Relaxed surfaces of Cd3Te2S (Cmc21)

Miller indices refer to the conventional cell with roughly a = 13.4 Å, b = 7.7 Å, c = 7.3 Å. A slab's termination, or an adsorbate's site, needn't be the most stable one. Unless it was free, the lattice is the bulk crystal's, which may come from another functional.

A (100) slab (12 Cd, 4 S and 8 Te atoms), relaxed in r2SCAN+rVV10:
24
Lattice="7.2721 0 0 0 7.6731 0 0 0 25.4092" pbc="T T F"
Te 6.471 1.432 6.938
Te 2.834 6.242 6.938
Cd 3.9 0.951 7.836
Cd 0.264 6.723 7.836
Cd 0.211 2.708 9.218
Cd 3.847 4.965 9.218
S 2.792 2.615 9.375
S 6.428 5.058 9.375
Te 6.396 1.312 11.467
Cd 3.558 1.415 11.502
Cd 7.194 6.258 11.502
Te 2.76 6.362 11.467
Cd 7.194 2.422 13.908
Te 2.76 2.525 13.942
Te 6.396 5.148 13.942
Cd 3.558 5.251 13.908
S 6.428 1.222 16.034
S 2.792 6.451 16.034
Cd 3.847 1.129 16.192
Cd 0.211 6.544 16.192
Cd 0.264 2.886 17.574
Cd 3.9 4.787 17.574
Te 2.834 2.405 18.471
Te 6.471 5.268 18.471

A (110) slab (12 Cd, 4 S and 8 Te atoms), relaxed in r2SCAN+rVV10 with the first 8 atoms held:
24
Lattice="7.2721 0 0 0 7.7048 0 0 0 25.6353" pbc="T T F"
Cd 0.003 1.411 11.457
Te 2.823 1.342 11.562
Te 6.459 6.426 11.686
Cd 3.639 6.357 11.791
Cd 3.639 2.782 13.844
Te 6.459 2.656 13.851
S 2.838 5.192 13.902
Cd 0.293 5.248 14
Te 6.557 6.387 6.944
S 2.874 1.397 7.201
Cd 4 6.983 7.737
Cd 0.535 0.965 7.861
Cd 3.922 2.499 9.203
S 6.489 2.567 9.321
Cd 7.227 5.041 9.313
Te 2.814 5.091 9.412
Te 2.79 1.203 16.003
Cd 3.889 6.276 15.991
S 6.472 6.363 16.026
Cd 7.205 1.128 16.148
Cd 0.318 4.759 17.634
Cd 3.97 2.933 17.823
Te 2.885 5.368 18.453
Te 6.552 2.38 18.57

A (310) slab (18 Cd, 6 S and 12 Te atoms), relaxed in r2SCAN+rVV10:
36
Lattice="7.2721 0 0 0 13.3086 0 0 0 23.7532" pbc="T T F"
Te 2.959 4.462 6.977
Te 2.914 0.008 7.08
S 2.844 8.986 7.3
Cd 0.431 4.498 7.916
Cd 0.421 13.173 8.13
Cd 0.58 9.098 8.159
Cd 3.473 6.819 8.393
Cd 3.803 11.026 8.432
Cd 3.456 2.265 8.675
Te 6.352 6.801 8.682
S 6.414 11.086 8.719
Te 6.363 2.23 8.8
Te 2.724 6.594 11.146
Te 2.713 11.139 11.083
S 2.753 2.308 11.167
Cd 7.137 11.128 11.196
Cd 0.205 2.413 11.414
Cd 7.172 6.51 11.396
Cd 3.841 4.296 12.34
Cd 3.536 0.199 12.357
Te 6.36 0.115 12.607
S 6.389 4.402 12.587
Cd 3.5 8.89 12.557
Te 6.349 8.879 12.671
Te 2.726 4.479 14.953
S 2.778 8.932 15.034
Cd 7.092 4.444 15.078
Te 2.716 13.217 15.072
Cd 0.167 8.992 15.321
Cd 7.11 13.198 15.36
Cd 4.057 6.845 15.624
Cd 4.217 10.92 15.595
Cd 4.067 2.211 15.837
S 6.48 11.032 16.453
Te 6.55 6.701 16.673
Te 6.595 2.247 16.776

A (010) slab (18 Cd, 6 S and 12 Te atoms), relaxed in r2SCAN+rVV10:
36
Lattice="7.2721 0 0 0 13.3634 0 0 0 23.6967" pbc="T T F"
Te 6.551 4.519 7.08
Te 6.551 8.844 7.08
S 6.502 0 7.174
Cd 4.212 0 7.946
Cd 4.054 4.616 8.126
Cd 4.054 8.747 8.126
Cd 7.111 2.112 8.387
Cd 7.111 11.251 8.387
Te 2.714 2.221 8.662
Cd 0.153 6.682 8.669
Te 2.714 11.142 8.662
S 2.796 6.682 8.819
Te 6.364 2.192 11.144
S 6.39 6.682 11.057
Te 6.364 11.171 11.144
Cd 3.828 6.682 11.192
Cd 3.543 2.062 11.382
Cd 3.543 11.301 11.382
Cd 7.179 4.619 12.315
Cd 7.179 8.744 12.315
Cd 0.192 0 12.505
S 2.754 0 12.639
Te 2.728 4.489 12.553
Te 2.728 8.874 12.553
S 6.432 0 14.877
Cd 3.789 0 15.028
Te 6.35 4.461 15.035
Te 6.35 8.903 15.035
Cd 3.475 4.569 15.31
Cd 3.475 8.794 15.31
Cd 0.418 2.065 15.571
Cd 0.418 11.298 15.571
Cd 0.575 6.682 15.751
S 2.866 6.682 16.523
Te 2.915 2.162 16.617
Te 2.915 11.201 16.617
